Relaxed structures from a DFT study of the reaction Ge2H6(g) → GeH3* + GeH3* (dissociative adsorption; GeH3 goes to the Si atom and GeH3 to the Ge atom) at the two atoms of one dimer (bare Si and bare Ge) on otherwise H-covered Si0.5Ge0.5(001)-2×1, strained to the lattice of Si (−2.0%)

They can include metastable forms and reference structures, such as a clean host or a free molecule. Learned potentials proposed many of the starting structures, and made any amorphous part.

A slab (Ge56H46Si56), relaxed in r2SCAN+rVV10 with the first 64 atoms held:
158
Lattice="15.3748 0 0 0 15.3748 0 0 0 22.5" pbc="T T F"
H 1.922 0.803 6.033
H 5.766 0.766 6
H 9.609 0.803 6.033
H 13.453 0.766 6
H 1.922 3.04 6.033
H 9.609 3.04 6.033
H 5.766 3.078 6
H 13.453 3.078 6
H 1.922 4.647 6.033
H 5.766 4.647 6.033
H 9.609 4.61 6
H 13.453 4.61 6
H 1.922 6.884 6.033
H 5.766 6.884 6.033
H 9.609 6.921 6
H 13.453 6.921 6
H 1.922 8.453 6
H 5.766 8.453 6
H 9.609 8.453 6
H 13.453 8.491 6.033
H 13.453 10.728 6.033
H 1.922 10.765 6
H 5.766 10.765 6
H 9.609 10.765 6
H 1.922 12.335 6.033
H 5.766 12.335 6.033
H 9.609 12.297 6
H 13.453 12.335 6.033
H 1.922 14.571 6.033
H 5.766 14.571 6.033
H 9.609 14.609 6
H 13.453 14.571 6.033
Si 1.922 1.922 7.018
Ge 5.766 1.922 7.018
Si 9.609 1.922 7.018
Ge 13.453 1.922 7.018
Si 1.922 5.766 7.018
Si 5.766 5.766 7.018
Ge 9.609 5.766 7.018
Ge 13.453 5.766 7.018
Ge 1.922 9.609 7.018
Ge 5.766 9.609 7.018
Ge 9.609 9.609 7.018
Si 13.453 9.609 7.018
Si 1.922 13.453 7.018
Si 5.766 13.453 7.018
Ge 9.609 13.453 7.018
Si 13.453 13.453 7.018
Si 0 1.922 8.424
Ge 3.844 1.922 8.424
Si 7.687 1.922 8.424
Ge 11.531 1.922 8.424
Ge 0 5.766 8.424
Si 3.844 5.766 8.424
Ge 7.687 5.766 8.424
Ge 11.531 5.766 8.424
Ge 0 9.609 8.424
Si 3.844 9.609 8.424
Si 7.687 9.609 8.424
Si 11.531 9.609 8.424
Ge 0 13.453 8.424
Ge 3.844 13.453 8.424
Si 7.687 13.453 8.424
Si 11.531 13.453 8.424
Si 7.685 0.002 9.783
Si 15.345 0.028 9.809
Ge 7.65 3.817 9.831
Si 11.575 3.846 9.833
Ge 15.31 3.815 9.843
Si 3.861 3.869 9.788
Ge 3.844 7.689 9.815
Ge 7.691 7.714 9.844
Ge 11.559 7.717 9.847
Si 15.369 7.688 9.82
Ge 3.851 11.499 9.837
Si 7.689 11.53 9.778
Si 11.545 11.531 9.776
Si 15.357 11.527 9.822
Ge 3.845 0 9.87
Ge 11.563 15.344 9.859
Si 1.894 7.712 11.144
Si 1.889 11.506 11.144
Si 9.614 11.545 11.094
Si 9.576 15.365 11.148
Si 1.871 0.019 11.154
Ge 1.946 3.822 11.154
Ge 9.628 3.821 11.172
Si 9.622 7.733 11.189
Si 13.496 -0.001 11.285
Ge 5.717 3.838 11.304
Si 13.417 3.821 11.306
Ge 5.763 7.699 11.321
Ge 13.505 7.702 11.314
Ge 5.811 11.525 11.288
Ge 13.445 11.532 11.272
Ge 5.811 15.368 11.302
Si 1.927 1.897 12.513
Si 9.601 1.879 12.503
Ge 1.914 5.796 12.516
Si 1.907 9.61 12.482
Si 9.643 9.659 12.472
Ge 1.903 13.447 12.487
Si 9.59 13.442 12.451
Ge 9.664 5.805 12.553
Si 13.448 1.904 12.678
Si 13.478 9.621 12.741
Si 13.492 13.475 12.691
Ge 5.728 1.916 12.797
Ge 13.475 5.736 12.776
Ge 5.759 5.768 12.789
Ge 5.768 9.615 12.807
Ge 5.786 13.439 12.796
Ge 11.456 13.458 13.94
Ge 0.067 1.948 14.001
Si 3.684 1.9 14.044
Ge 11.454 1.924 13.994
Ge 11.457 9.531 14.031
Si 0.104 9.607 13.982
Si 3.684 9.603 14.014
Si 7.849 9.65 14.014
Si 0.069 13.418 14.009
Si 3.718 13.441 14.03
Si 7.85 13.415 14.023
Ge 7.809 1.883 14.071
Si 0.116 5.777 14.062
Ge 3.729 5.798 14.122
Ge 7.774 5.758 14.166
Ge 11.471 5.838 14.168
Si 8.815 7.728 14.905
Si 0.643 11.51 15.235
Ge 3.086 3.805 15.344
Si 10.927 3.831 15.304
Si 0.654 3.865 15.291
Si 0.675 7.718 15.257
Si 3.077 7.752 15.307
Ge 3.083 11.524 15.284
Si 8.456 11.53 15.272
Ge 10.887 11.524 15.273
Ge 0.638 15.34 15.294
Ge 3.126 15.348 15.313
Si 8.412 15.302 15.29
Ge 10.843 15.356 15.302
Ge 8.503 3.797 15.399
Ge 11.08 7.741 15.735
H 0.103 7.758 16.635
H 0.076 11.491 16.615
H 7.87 11.517 16.644
H 11.493 3.734 16.681
H 0.074 3.831 16.665
H 3.607 7.816 16.701
H 3.643 11.503 16.713
H 11.462 11.583 16.697
H 7.848 15.278 16.671
H 11.448 15.321 16.712
H 0.057 15.355 16.715
H 3.687 15.351 16.741
H 3.65 3.762 16.771
H 7.924 3.787 16.821

A slab (Ge56H46Si56), relaxed in r2SCAN+rVV10 with the first 64 atoms held:
158
Lattice="15.3748 0 0 0 15.3748 0 0 0 22.5" pbc="T T F"
H 1.922 0.803 6.033
H 5.766 0.766 6
H 9.609 0.803 6.033
H 13.453 0.766 6
H 1.922 3.04 6.033
H 9.609 3.04 6.033
H 5.766 3.078 6
H 13.453 3.078 6
H 1.922 4.647 6.033
H 5.766 4.647 6.033
H 9.609 4.61 6
H 13.453 4.61 6
H 1.922 6.884 6.033
H 5.766 6.884 6.033
H 9.609 6.921 6
H 13.453 6.921 6
H 1.922 8.453 6
H 5.766 8.453 6
H 9.609 8.453 6
H 13.453 8.491 6.033
H 13.453 10.728 6.033
H 1.922 10.765 6
H 5.766 10.765 6
H 9.609 10.765 6
H 1.922 12.335 6.033
H 5.766 12.335 6.033
H 9.609 12.297 6
H 13.453 12.335 6.033
H 1.922 14.571 6.033
H 5.766 14.571 6.033
H 9.609 14.609 6
H 13.453 14.571 6.033
Si 1.922 1.922 7.018
Ge 5.766 1.922 7.018
Si 9.609 1.922 7.018
Ge 13.453 1.922 7.018
Si 1.922 5.766 7.018
Si 5.766 5.766 7.018
Ge 9.609 5.766 7.018
Ge 13.453 5.766 7.018
Ge 1.922 9.609 7.018
Ge 5.766 9.609 7.018
Ge 9.609 9.609 7.018
Si 13.453 9.609 7.018
Si 1.922 13.453 7.018
Si 5.766 13.453 7.018
Ge 9.609 13.453 7.018
Si 13.453 13.453 7.018
Si 0 1.922 8.424
Ge 3.844 1.922 8.424
Si 7.687 1.922 8.424
Ge 11.531 1.922 8.424
Ge 0 5.766 8.424
Si 3.844 5.766 8.424
Ge 7.687 5.766 8.424
Ge 11.531 5.766 8.424
Ge 0 9.609 8.424
Si 3.844 9.609 8.424
Si 7.687 9.609 8.424
Si 11.531 9.609 8.424
Ge 0 13.453 8.424
Ge 3.844 13.453 8.424
Si 7.687 13.453 8.424
Si 11.531 13.453 8.424
Si 7.68 0.001 9.783
Si 15.339 0.028 9.812
Ge 7.658 3.819 9.836
Si 11.587 3.841 9.823
Ge 15.324 3.814 9.841
Si 3.872 3.87 9.791
Ge 3.848 7.69 9.818
Ge 11.542 7.718 9.845
Si 15.371 7.688 9.819
Ge 3.857 11.498 9.84
Si 7.684 11.53 9.776
Si 11.54 11.532 9.775
Si 15.363 11.529 9.819
Ge 3.839 0 9.867
Ge 7.679 7.714 9.85
Ge 11.558 15.344 9.859
Si 1.895 7.713 11.143
Si 1.891 11.507 11.144
Si 9.609 11.545 11.09
Si 9.57 15.363 11.148
Si 1.867 0.02 11.154
Ge 1.955 3.823 11.156
Ge 9.654 3.811 11.161
Si 9.613 7.73 11.198
Si 13.488 -0.001 11.291
Si 13.426 3.808 11.295
Ge 5.724 3.852 11.316
Ge 5.755 7.699 11.342
Ge 13.492 7.707 11.298
Ge 5.814 11.512 11.299
Ge 13.447 11.544 11.26
Ge 5.802 15.369 11.297
Si 9.579 13.439 12.45
Si 1.925 1.897 12.513
Si 9.593 1.877 12.502
Ge 1.915 5.797 12.518
Ge 9.59 5.787 12.545
Si 1.908 9.61 12.482
Si 9.569 9.664 12.473
Ge 1.898 13.447 12.487
Si 13.442 1.905 12.686
Ge 13.499 5.735 12.745
Si 13.498 9.628 12.716
Si 13.485 13.474 12.698
Ge 5.721 1.916 12.789
Ge 5.776 5.771 12.822
Ge 5.787 9.614 12.839
Ge 5.777 13.442 12.788
Ge 11.441 13.457 13.944
Ge 0.064 1.947 14.002
Si 3.682 1.902 14.044
Ge 11.44 1.911 13.999
Si 0.105 9.611 13.983
Si 3.684 9.601 14.014
Ge 11.462 9.658 13.968
Si 0.065 13.42 14.01
Si 3.714 13.441 14.029
Si 7.836 13.423 14.017
Ge 7.796 1.896 14.065
Ge 11.492 5.697 14.126
Si 0.117 5.775 14.064
Ge 3.727 5.804 14.126
Si 7.856 9.566 14.079
Ge 7.803 5.862 14.183
Ge 10.466 7.699 14.953
Si 0.641 11.514 15.237
Ge 3.083 3.808 15.344
Si 10.84 3.778 15.334
Si 0.651 3.862 15.293
Si 0.663 7.72 15.257
Si 3.065 7.754 15.31
Ge 3.082 11.522 15.283
Si 8.377 11.52 15.263
Ge 10.807 11.559 15.301
Ge 0.637 15.341 15.296
Ge 3.124 15.35 15.312
Si 8.393 15.311 15.283
Ge 10.823 15.35 15.306
Ge 8.414 3.837 15.389
Si 8.187 7.781 15.618
H 0.082 7.759 16.631
H 0.069 11.491 16.615
H 11.452 3.726 16.692
H 0.065 3.832 16.665
H 3.586 7.82 16.707
H 3.636 11.505 16.714
H 7.831 11.553 16.651
H 11.437 11.562 16.701
H 7.829 15.285 16.664
H 11.432 15.316 16.715
H 0.053 15.356 16.716
H 3.683 15.351 16.741
H 3.64 3.76 16.774
H 7.883 3.767 16.828

A slab (Ge56H46Si56), relaxed in r2SCAN+rVV10 with the first 64 atoms held:
158
Lattice="15.3748 0 0 0 15.3748 0 0 0 27.5" pbc="T T F"
H 1.922 0.803 6.033
H 5.766 0.766 6
H 9.609 0.803 6.033
H 13.453 0.766 6
H 1.922 3.04 6.033
H 9.609 3.04 6.033
H 5.766 3.078 6
H 13.453 3.078 6
H 1.922 4.647 6.033
H 5.766 4.647 6.033
H 9.609 4.61 6
H 13.453 4.61 6
H 1.922 6.884 6.033
H 5.766 6.884 6.033
H 9.609 6.921 6
H 13.453 6.921 6
H 1.922 8.453 6
H 5.766 8.453 6
H 9.609 8.453 6
H 13.453 8.491 6.033
H 13.453 10.728 6.033
H 1.922 10.765 6
H 5.766 10.765 6
H 9.609 10.765 6
H 1.922 12.335 6.033
H 5.766 12.335 6.033
H 9.609 12.297 6
H 13.453 12.335 6.033
H 1.922 14.571 6.033
H 5.766 14.571 6.033
H 9.609 14.609 6
H 13.453 14.571 6.033
Si 1.922 1.922 7.018
Ge 5.766 1.922 7.018
Si 9.609 1.922 7.018
Ge 13.453 1.922 7.018
Si 1.922 5.766 7.018
Si 5.766 5.766 7.018
Ge 9.609 5.766 7.018
Ge 13.453 5.766 7.018
Ge 1.922 9.609 7.018
Ge 5.766 9.609 7.018
Ge 9.609 9.609 7.018
Si 13.453 9.609 7.018
Si 1.922 13.453 7.018
Si 5.766 13.453 7.018
Ge 9.609 13.453 7.018
Si 13.453 13.453 7.018
Si 0 1.922 8.424
Ge 3.844 1.922 8.424
Si 7.687 1.922 8.424
Ge 11.531 1.922 8.424
Ge 0 5.766 8.424
Si 3.844 5.766 8.424
Ge 7.687 5.766 8.424
Ge 11.531 5.766 8.424
Ge 0 9.609 8.424
Si 3.844 9.609 8.424
Si 7.687 9.609 8.424
Si 11.531 9.609 8.424
Ge 0 13.453 8.424
Ge 3.844 13.453 8.424
Si 7.687 13.453 8.424
Si 11.531 13.453 8.424
Si 7.685 0.002 9.783
Si 15.345 0.028 9.809
Ge 7.65 3.817 9.831
Si 11.575 3.846 9.833
Ge 15.311 3.815 9.843
Si 3.861 3.869 9.788
Ge 3.843 7.69 9.815
Ge 7.69 7.714 9.844
Ge 11.559 7.718 9.846
Si 15.368 7.688 9.82
Ge 3.851 11.499 9.837
Si 7.689 11.529 9.778
Si 11.544 11.531 9.776
Si 15.357 11.527 9.822
Ge 3.845 0 9.87
Ge 11.563 15.344 9.859
Si 1.894 7.712 11.143
Si 1.888 11.507 11.144
Si 9.614 11.545 11.094
Si 9.576 15.365 11.148
Si 1.871 0.019 11.154
Ge 1.946 3.822 11.154
Ge 9.628 3.82 11.171
Si 9.622 7.732 11.189
Si 13.496 -0.001 11.285
Ge 5.717 3.838 11.304
Si 13.417 3.821 11.306
Ge 5.763 7.699 11.321
Ge 13.504 7.702 11.314
Ge 5.811 11.525 11.288
Ge 13.445 11.532 11.272
Ge 5.811 15.368 11.302
Si 1.927 1.897 12.512
Si 9.601 1.879 12.503
Ge 1.914 5.796 12.516
Si 1.907 9.61 12.481
Si 9.643 9.658 12.473
Ge 1.902 13.447 12.487
Si 9.59 13.441 12.451
Ge 9.664 5.804 12.552
Si 13.448 1.904 12.678
Si 13.478 9.621 12.741
Si 13.492 13.475 12.691
Ge 5.728 1.916 12.797
Ge 13.475 5.736 12.777
Ge 5.76 5.769 12.79
Ge 5.767 9.615 12.807
Ge 5.786 13.44 12.796
Ge 11.455 13.459 13.94
Ge 0.067 1.949 14
Si 3.684 1.9 14.044
Ge 11.454 1.924 13.994
Ge 11.457 9.532 14.032
Si 0.104 9.607 13.982
Si 3.684 9.604 14.014
Si 7.848 9.652 14.016
Si 0.068 13.418 14.009
Si 3.718 13.441 14.03
Si 7.85 13.417 14.023
Ge 7.809 1.884 14.071
Si 0.116 5.777 14.061
Ge 3.729 5.799 14.123
Ge 7.776 5.76 14.163
Ge 11.471 5.838 14.168
Si 8.815 7.73 14.906
Si 0.643 11.51 15.235
Ge 3.086 3.804 15.344
Si 10.927 3.831 15.304
Si 0.653 3.865 15.291
Si 0.675 7.718 15.256
Si 3.077 7.752 15.307
Ge 3.084 11.524 15.283
Si 8.455 11.531 15.273
Ge 10.886 11.525 15.274
Ge 0.638 15.34 15.294
Ge 3.126 15.349 15.313
Si 8.412 15.303 15.29
Ge 10.843 15.357 15.302
Ge 8.503 3.799 15.399
Ge 11.081 7.741 15.736
H 0.103 7.758 16.634
H 0.076 11.491 16.615
H 7.87 11.519 16.644
H 11.492 3.733 16.681
H 0.073 3.831 16.664
H 3.607 7.817 16.701
H 3.643 11.503 16.712
H 11.46 11.584 16.698
H 7.848 15.278 16.671
H 11.448 15.321 16.712
H 0.056 15.356 16.715
H 3.688 15.352 16.741
H 3.649 3.761 16.771
H 7.924 3.79 16.82

A slab (Ge58H52Si56), relaxed in r2SCAN+rVV10 with the first 64 atoms held:
166
Lattice="15.3748 0 0 0 15.3748 0 0 0 27.5" pbc="T T F"
H 1.922 0.803 6.033
H 5.766 0.766 6
H 9.609 0.803 6.033
H 13.453 0.766 6
H 1.922 3.04 6.033
H 9.609 3.04 6.033
H 5.766 3.078 6
H 13.453 3.078 6
H 1.922 4.647 6.033
H 5.766 4.647 6.033
H 9.609 4.61 6
H 13.453 4.61 6
H 1.922 6.884 6.033
H 5.766 6.884 6.033
H 9.609 6.921 6
H 13.453 6.921 6
H 1.922 8.453 6
H 5.766 8.453 6
H 9.609 8.453 6
H 13.453 8.491 6.033
H 13.453 10.728 6.033
H 1.922 10.765 6
H 5.766 10.765 6
H 9.609 10.765 6
H 1.922 12.335 6.033
H 5.766 12.335 6.033
H 9.609 12.297 6
H 13.453 12.335 6.033
H 1.922 14.571 6.033
H 5.766 14.571 6.033
H 9.609 14.609 6
H 13.453 14.571 6.033
Si 1.922 1.922 7.018
Ge 5.766 1.922 7.018
Si 9.609 1.922 7.018
Ge 13.453 1.922 7.018
Si 1.922 5.766 7.018
Si 5.766 5.766 7.018
Ge 9.609 5.766 7.018
Ge 13.453 5.766 7.018
Ge 1.922 9.609 7.018
Ge 5.766 9.609 7.018
Ge 9.609 9.609 7.018
Si 13.453 9.609 7.018
Si 1.922 13.453 7.018
Si 5.766 13.453 7.018
Ge 9.609 13.453 7.018
Si 13.453 13.453 7.018
Si 0 1.922 8.424
Ge 3.844 1.922 8.424
Si 7.687 1.922 8.424
Ge 11.531 1.922 8.424
Ge 0 5.766 8.424
Si 3.844 5.766 8.424
Ge 7.687 5.766 8.424
Ge 11.531 5.766 8.424
Ge 0 9.609 8.424
Si 3.844 9.609 8.424
Si 7.687 9.609 8.424
Si 11.531 9.609 8.424
Ge 0 13.453 8.424
Ge 3.844 13.453 8.424
Si 7.687 13.453 8.424
Si 11.531 13.453 8.424
Si 7.685 0.002 9.784
Si 15.343 0.028 9.808
Ge 7.655 3.818 9.836
Si 11.574 3.844 9.83
Ge 15.311 3.815 9.842
Si 3.864 3.87 9.79
Ge 3.844 7.689 9.816
Ge 7.688 7.714 9.843
Ge 11.555 7.717 9.844
Si 15.367 7.688 9.819
Ge 3.854 11.499 9.838
Si 7.693 11.528 9.781
Si 11.545 11.533 9.774
Si 15.358 11.528 9.821
Ge 3.845 0 9.87
Ge 11.561 15.344 9.857
Si 1.893 7.71 11.144
Si 1.89 11.505 11.143
Si 9.62 11.542 11.098
Si 9.575 15.365 11.149
Si 1.869 0.016 11.152
Ge 1.947 3.821 11.153
Ge 9.636 3.824 11.177
Si 9.619 7.727 11.186
Ge 5.72 3.845 11.31
Si 13.415 3.82 11.301
Ge 5.761 7.696 11.325
Ge 13.501 7.705 11.308
Ge 5.813 11.523 11.291
Ge 13.444 11.534 11.267
Ge 5.81 15.37 11.303
Si 13.493 15.373 11.283
Si 1.923 1.894 12.509
Si 9.601 1.88 12.504
Ge 1.908 5.793 12.519
Si 1.906 9.609 12.482
Si 9.651 9.652 12.467
Ge 1.902 13.445 12.487
Si 9.591 13.442 12.452
Ge 9.655 5.805 12.554
Si 13.44 1.903 12.671
Si 13.468 9.626 12.733
Si 13.488 13.475 12.688
Ge 5.728 1.919 12.798
Ge 13.457 5.737 12.764
Ge 5.761 5.772 12.806
Ge 5.773 9.613 12.812
Ge 5.786 13.441 12.797
Ge 11.454 13.459 13.943
Ge 0.057 1.942 13.992
Si 3.679 1.896 14.04
Ge 11.452 1.928 13.995
Si 0.096 5.773 14.048
Ge 11.458 9.51 14.033
Si 0.093 9.61 13.971
Si 3.683 9.601 14.016
Si 7.87 9.654 13.994
Si 0.065 13.416 14.007
Si 3.718 13.44 14.03
Si 7.85 13.426 14.024
Ge 7.809 1.894 14.074
Ge 3.722 5.792 14.133
Ge 7.798 5.785 14.152
Ge 11.463 5.863 14.164
Si 8.737 7.766 15.069
Si 0.642 7.715 15.243
Si 0.637 11.507 15.232
Ge 3.057 3.793 15.339
Si 10.931 3.845 15.292
Si 0.629 3.861 15.28
Si 3.039 7.75 15.296
Ge 3.079 11.522 15.283
Si 8.455 11.532 15.258
Ge 10.889 11.516 15.263
Ge 0.633 15.339 15.29
Ge 3.12 15.347 15.312
Si 8.414 15.312 15.291
Ge 10.845 15.359 15.302
Ge 8.505 3.817 15.392
Ge 11.109 7.745 15.765
H 5.899 9.09 16.462
H 0.078 7.757 16.625
H 0.071 11.487 16.613
H 7.869 11.507 16.633
H 11.492 3.744 16.672
H 0.053 3.828 16.656
H 3.534 7.822 16.706
H 8.081 7.893 16.705
H 3.638 11.498 16.715
H 11.454 11.579 16.691
H 7.85 15.283 16.673
H 11.447 15.323 16.714
H 0.051 15.356 16.713
H 3.681 15.354 16.741
H 3.595 3.727 16.777
H 7.943 3.784 16.823
H 5.541 5.361 16.755
Ge 6.698 8.261 17.457
Ge 5.793 6.118 18.047
H 7.214 9.13 18.598
H 4.497 6.312 18.82
H 6.82 5.394 18.905

A slab (Ge58H52Si56), relaxed in r2SCAN+rVV10 with the first 64 atoms held:
166
Lattice="15.3748 0 0 0 15.3748 0 0 0 27.5" pbc="T T F"
H 1.922 0.803 6.033
H 5.766 0.766 6
H 9.609 0.803 6.033
H 13.453 0.766 6
H 1.922 3.04 6.033
H 9.609 3.04 6.033
H 5.766 3.078 6
H 13.453 3.078 6
H 1.922 4.647 6.033
H 5.766 4.647 6.033
H 9.609 4.61 6
H 13.453 4.61 6
H 1.922 6.884 6.033
H 5.766 6.884 6.033
H 9.609 6.921 6
H 13.453 6.921 6
H 1.922 8.453 6
H 5.766 8.453 6
H 9.609 8.453 6
H 13.453 8.491 6.033
H 13.453 10.728 6.033
H 1.922 10.765 6
H 5.766 10.765 6
H 9.609 10.765 6
H 1.922 12.335 6.033
H 5.766 12.335 6.033
H 9.609 12.297 6
H 13.453 12.335 6.033
H 1.922 14.571 6.033
H 5.766 14.571 6.033
H 9.609 14.609 6
H 13.453 14.571 6.033
Si 1.922 1.922 7.018
Ge 5.766 1.922 7.018
Si 9.609 1.922 7.018
Ge 13.453 1.922 7.018
Si 1.922 5.766 7.018
Si 5.766 5.766 7.018
Ge 9.609 5.766 7.018
Ge 13.453 5.766 7.018
Ge 1.922 9.609 7.018
Ge 5.766 9.609 7.018
Ge 9.609 9.609 7.018
Si 13.453 9.609 7.018
Si 1.922 13.453 7.018
Si 5.766 13.453 7.018
Ge 9.609 13.453 7.018
Si 13.453 13.453 7.018
Si 0 1.922 8.424
Ge 3.844 1.922 8.424
Si 7.687 1.922 8.424
Ge 11.531 1.922 8.424
Ge 0 5.766 8.424
Si 3.844 5.766 8.424
Ge 7.687 5.766 8.424
Ge 11.531 5.766 8.424
Ge 0 9.609 8.424
Si 3.844 9.609 8.424
Si 7.687 9.609 8.424
Si 11.531 9.609 8.424
Ge 0 13.453 8.424
Ge 3.844 13.453 8.424
Si 7.687 13.453 8.424
Si 11.531 13.453 8.424
Si 7.685 0.002 9.782
Si 15.344 0.029 9.809
Ge 7.656 3.818 9.834
Si 11.581 3.842 9.828
Ge 15.311 3.815 9.844
Si 3.862 3.868 9.787
Ge 3.841 7.691 9.815
Ge 7.689 7.715 9.843
Ge 11.557 7.719 9.845
Si 15.366 7.689 9.821
Ge 3.851 11.499 9.837
Si 7.693 11.528 9.782
Si 11.542 11.531 9.778
Si 15.356 11.527 9.823
Ge 3.844 0 9.869
Ge 11.564 15.345 9.857
Si 1.892 7.713 11.144
Si 1.888 11.506 11.144
Si 9.617 11.533 11.104
Si 9.576 15.366 11.145
Si 1.87 0.02 11.154
Ge 1.947 3.823 11.154
Ge 9.641 3.814 11.169
Si 9.62 7.727 11.185
Si 13.495 0.002 11.285
Ge 5.718 3.839 11.302
Si 13.417 3.823 11.307
Ge 5.76 7.701 11.32
Ge 13.501 7.704 11.314
Ge 5.811 11.523 11.288
Ge 13.442 11.53 11.273
Ge 5.809 15.371 11.3
Si 9.593 13.442 12.444
Si 1.926 1.898 12.513
Si 9.601 1.877 12.506
Ge 1.91 5.797 12.518
Ge 9.673 5.796 12.536
Si 1.904 9.61 12.483
Si 9.644 9.644 12.484
Ge 1.901 13.447 12.487
Si 13.443 1.906 12.678
Si 13.464 9.622 12.745
Si 13.49 13.476 12.688
Ge 5.728 1.918 12.796
Ge 13.461 5.739 12.776
Ge 5.754 5.771 12.785
Ge 5.768 9.615 12.812
Ge 5.782 13.442 12.79
Ge 11.454 13.463 13.937
Ge 0.064 1.949 13.999
Si 3.684 1.902 14.043
Ge 11.451 1.93 14
Ge 11.451 9.502 14.049
Si 0.095 9.608 13.979
Si 3.682 9.603 14.016
Si 7.854 9.644 14.013
Si 0.066 13.419 14.008
Si 3.718 13.443 14.029
Si 7.849 13.43 14.008
Ge 7.807 1.89 14.075
Si 0.106 5.777 14.058
Ge 3.727 5.8 14.124
Ge 7.8 5.761 14.099
Ge 11.46 5.862 14.172
Si 8.706 7.731 15.058
Si 0.638 11.511 15.233
Si 8.452 11.543 15.247
Ge 3.082 3.805 15.343
Si 10.918 3.845 15.296
Si 0.649 3.866 15.289
Si 0.66 7.718 15.253
Si 3.062 7.751 15.304
Ge 3.079 11.526 15.282
Ge 10.887 11.522 15.259
Ge 0.636 15.342 15.292
Si 8.412 15.305 15.289
Ge 3.123 15.35 15.312
Ge 10.843 15.358 15.302
Ge 8.491 3.821 15.385
Ge 11.07 7.736 15.779
H 7.813 7.586 16.584
H 0.093 7.758 16.634
H 0.074 11.493 16.615
H 7.859 11.564 16.621
H 11.476 3.745 16.678
H 0.07 3.831 16.664
H 3.582 7.815 16.704
H 3.636 11.506 16.714
H 11.451 11.601 16.688
H 7.846 15.261 16.671
H 11.445 15.315 16.714
H 0.056 15.356 16.715
H 3.685 15.352 16.741
H 3.644 3.763 16.772
H 7.907 3.821 16.808
H 6.03 9.309 16.753
Ge 6.967 8.484 17.623
H 9.773 10.034 18.005
H 6.196 7.394 18.363
Ge 8.616 9.665 18.915
H 7.973 10.915 19.497
H 9.082 8.739 20.028
